Relaxed crystal structures

Cs3Sb3O8 (C2), no spin, relaxed in r2SCAN:
{"group": "C2", "cell": {"a": 10.769, "b": 6.506, "c": 8.477, "beta": 90.85}, "sites": [["Cs", "2a", 0, 0, 0], ["Cs", "4c", 0.1807, 0.4932, 0.7348], ["Sb", "2b", 0, 0.0373, 0.5], ["Sb", "4c", 0.1658, 0.4754, 0.2606], ["O", "4c", 0.067, 0.2545, 0.3535], ["O", "4c", 0.0704, 0.7137, 0.2677], ["O", "4c", 0.1859, 0.0153, 0.6175], ["O", "4c", 0.2042, 0.3611, 0.0669]]}

KSb5O12 (R3m), relaxed in r2SCAN:
{"group": "R3m", "cell": {"a": 7.344, "c": 17.743}, "sites": [["K", "3a", 0, 0, 0], ["Sb", "3a", 0, 0, 0.3104], ["Sb", "3a", 0, 0, 0.5966], ["Sb", "9b", 0.1739, 0.8261, 0.4349], ["O", "9b", 0.1301, 0.8699, 0.5378], ["O", "9b", 0.1378, 0.8622, 0.7873], ["O", "9b", 0.2018, 0.7982, 0.3247], ["O", "9b", 0.2156, 0.7844, 0.0609]]}

NaSb5O12 (R3m), no spin, relaxed in r2SCAN:
{"group": "R3m", "cell": {"a": 7.309, "c": 17.817}, "sites": [["Na", "3a", 0, 0, 0], ["Sb", "3a", 0, 0, 0.2413], ["Sb", "3a", 0, 0, 0.5275], ["Sb", "9b", 0.1734, 0.8266, 0.3657], ["O", "9b", 0.1296, 0.8704, 0.4678], ["O", "9b", 0.1413, 0.8587, 0.7169], ["O", "9b", 0.2016, 0.7984, 0.256], ["O", "9b", 0.2146, 0.7854, 0.9921]]}

Be12Sb4O21 (Cmc21), relaxed in r2SCAN:
{"group": "Cmc2_1", "cell": {"a": 16.323, "b": 9.438, "c": 8.867}, "sites": [["Be", "4a", 0, 0.0058, 0], ["Be", "4a", 0, 0.1607, 0.2479], ["Be", "8b", 0.0841, 0.0835, 0.7584], ["Be", "8b", 0.0845, 0.4199, 0.2521], ["Be", "8b", 0.1665, 0.333, 0.7522], ["Be", "8b", 0.1668, 0.4994, 0.0016], ["Be", "8b", 0.2496, 0.0817, 0.7514], ["Sb", "4a", 0, 0.2963, 0.5387], ["Sb", "4a", 0, 0.3311, 0.9454], ["Sb", "8b", 0.1737, 0.1641, 0.4364], ["O", "4a", 0, 0.0016, 0.8157], ["O", "4a", 0, 0.1584, 0.0708], ["O", "4a", 0, 0.4923, 0.3197], ["O", "8b", 0.0758, 0.0964, 0.566], ["O", "8b", 0.076, 0.2548, 0.3268], ["O", "8b", 0.0832, 0.2496, 0.8079], ["O", "8b", 0.0856, 0.4189, 0.0715], ["O", "8b", 0.1603, 0.3363, 0.5656], ["O", "8b", 0.1653, 0.0033, 0.8082], ["O", "8b", 0.1668, 0.499, 0.815], ["O", "8b", 0.2466, 0.2462, 0.8063], ["O", "8b", 0.2474, 0.4243, 0.0684]]}

Be12Sb4O21 (P31m), relaxed in r2SCAN:
{"group": "P31m", "cell": {"a": 9.434, "c": 8.85}, "sites": [["Sb", "2b", "1/3", "2/3", 0.435], ["Sb", "1a", 0, 0, 0.8368], ["Sb", "2b", "1/3", "2/3", 0.8446], ["Sb", "3c", 0.3227, 0, 0.3397], ["Be", "3c", 0.6668, 0, 0.3997], ["Be", "3c", 0.6689, 0, 0.9029], ["Be", "3c", 0.4994, 0, 0.6618], ["Be", "6d", 0.1658, 0.3321, 0.6608], ["Be", "3c", 0.834, 0, 0.1446], ["Be", "6d", 0.3328, 0.4948, 0.1459], ["O", "3c", 0.667, 0, 0.2142], ["O", "3c", 0.6661, 0, 0.7162], ["O", "3c", 0.5015, 0, 0.4661], ["O", "6d", 0.1818, 0.3477, 0.4679], ["O", "3c", 0.1716, 0, 0.706], ["O", "6d", 0.4998, 0.1658, 0.707], ["O", "3c", 0.8286, 0, -0.0343], ["O", "6d", 0.3334, 0.4948, -0.0295], ["O", "3c", 0.1618, 0, 0.2082], ["O", "6d", 0.486, 0.6659, 0.2272]]}

Be12Sb4O21 (Imm2), relaxed in r2SCAN:
{"group": "Imm2", "cell": {"a": 5.45, "b": 16.26, "c": 7.686}, "sites": [["Sb", "2a", 0, 0, 0.052], ["Sb", "2b", 0, 0.5, 0.7845], ["Sb", "4d", 0, 0.1694, 0.769], ["Be", "4c", 0.248, 0, 0.6523], ["Be", "8e", 0.248, 0.3294, 0.6441], ["Be", "4d", 0, 0.0841, 0.4077], ["Be", "4d", 0, 0.2493, 0.3962], ["Be", "4d", 0, 0.4133, 0.3964], ["O", "2a", 0, 0, 0.5254], ["O", "4d", 0, 0.3322, 0.5232], ["O", "2b", 0, 0.5, 0.0349], ["O", "2b", 0, 0.5, 0.5215], ["O", "4d", 0, 0.1607, 0.029], ["O", "4d", 0, 0.1657, 0.5145], ["O", "8e", 0.2296, 0.0809, 0.2605], ["O", "8e", 0.2427, 0.2467, 0.2729], ["O", "8e", 0.2496, 0.4206, 0.2824]]}

Be12Sb4O21 (P1), relaxed in r2SCAN:
{"group": "P1", "cell": {"a": 5.454, "b": 9.425, "c": 7.682, "alpha": 65.93, "beta": 89.78, "gamma": 72.99}, "sites": [["Sb", "1a", 0.048, 0.015, 0.009], ["Sb", "1a", 0.4907, -0.0018, 0.2868], ["Sb", "1a", 0.8049, 0.3447, 0.5933], ["Sb", "1a", 0.1483, 0.6596, 0.939], ["Be", "1a", 0.2275, -0.0014, 0.6451], ["Be", "1a", 0.7313, -0.0002, 0.6494], ["Be", "1a", 0.8986, 0.6636, 0.313], ["Be", "1a", 0.4002, 0.6633, 0.3111], ["Be", "1a", 0.5592, 0.3373, 0.9788], ["Be", "1a", 0.0649, 0.3409, 0.9739], ["Be", "1a", 0.892, 0.1673, 0.3178], ["Be", "1a", 0.062, 0.8328, 0.4843], ["Be", "1a", 0.7317, 0.4991, 0.1451], ["Be", "1a", 0.229, 0.504, 0.6448], ["Be", "1a", 0.5752, 0.8235, 0.9804], ["Be", "1a", 0.4023, 0.1782, 0.804], ["O", "1a", -0.0208, 0.0007, 0.5226], ["O", "1a", 0.6493, 0.6654, 0.1878], ["O", "1a", 0.3149, 0.3361, 0.853], ["O", "1a", 0.4756, 0.0028, 0.5356], ["O", "1a", 0.4528, 0.0021, 1.016], ["O", "1a", 0.8241, 0.3178, 0.8677], ["O", "1a", 0.1443, 0.6742, 0.1897], ["O", "1a", 0.8217, 0.3314, 0.347], ["O", "1a", 0.151, 0.67, 0.6795], ["O", "1a", 0.1321, 0.1607, 0.1752], ["O", "1a", 0.6537, 0.1693, 0.1846], ["O", "1a", 0.2949, 0.8393, 0.339], ["O", "1a", 0.8251, 0.8301, 0.3545], ["O", "1a", 0.9765, 0.4927, 0.0236], ["O", "1a", 0.4935, 0.4961, 0.0211], ["O", "1a", 0.4677, 0.5098, 0.5168], ["O", "1a", -0.0121, 0.505, 0.5187], ["O", "1a", 0.8069, 0.8401, 0.8567], ["O", "1a", 0.302, 0.846, 0.863], ["O", "1a", 0.6496, 0.1616, 0.6967], ["O", "1a", 0.1464, 0.155, 0.7112]]}

KBe16Sb5O28 (Cmm2), relaxed in r2SCAN:
{"group": "Cmm2", "cell": {"a": 10.882, "b": 10.907, "c": 7.716}, "sites": [["K", "2a", 0, 0, 0], ["Be", "4d", 0.1267, 0, 0.3815], ["Be", "4d", 0.3747, 0, 0.3875], ["Be", "4e", 0, 0.1249, 0.6269], ["Be", "4e", 0, 0.3752, 0.629], ["Be", "8f", 0.1276, 0.2501, 0.8743], ["Be", "8f", 0.2486, 0.1267, 0.1243], ["Sb", "2b", 0, 0.5, 0.0495], ["Sb", "4d", 0.2501, 0, 0.746], ["Sb", "4e", 0, 0.2434, 0.2604], ["O", "2a", 0, 0, 0.501], ["O", "2b", 0, 0.5, 0.5038], ["O", "4c", 0.25, 0.25, 0.0032], ["O", "4d", 0.2516, 0, 0.4925], ["O", "4d", 0.2552, 0, 0.0083], ["O", "4e", 0, 0.2509, 0.5105], ["O", "4e", 0, 0.2551, 0.9997], ["O", "8f", 0.1193, 0.3861, 0.2385], ["O", "8f", 0.1198, 0.3735, 0.757], ["O", "8f", 0.1208, 0.1273, 0.7553], ["O", "8f", 0.1309, 0.1208, 0.2514]]}

Be15AlSb5O28 (R3m), relaxed in r2SCAN:
{"group": "R3m", "cell": {"a": 10.904, "c": 13.408}, "sites": [["Be", "9b", 0.0848, 0.9152, 0], ["Be", "9b", 0.1662, 0.8338, 0.1631], ["Be", "9b", 0.2474, 0.7526, 0.3286], ["Be", "18c", 0.0798, 0.4099, 0.9973], ["Al", "3a", 0, 0, 0.8312], ["Sb", "3a", 0, 0, 0.2358], ["Sb", "3a", 0, 0, 0.4663], ["Sb", "9b", 0.1675, 0.8325, 0.7854], ["O", "3a", 0, 0, 0.6996], ["O", "9b", 0.0791, 0.9209, 0.361], ["O", "9b", 0.0857, 0.9143, 0.8772], ["O", "9b", 0.1667, 0.8333, 0.0401], ["O", "9b", 0.2458, 0.7542, 0.2078], ["O", "9b", 0.2536, 0.7464, 0.7036], ["O", "18c", 0.0037, 0.2429, 0.2081], ["O", "18c", 0.0856, 0.4123, 0.3711]]}
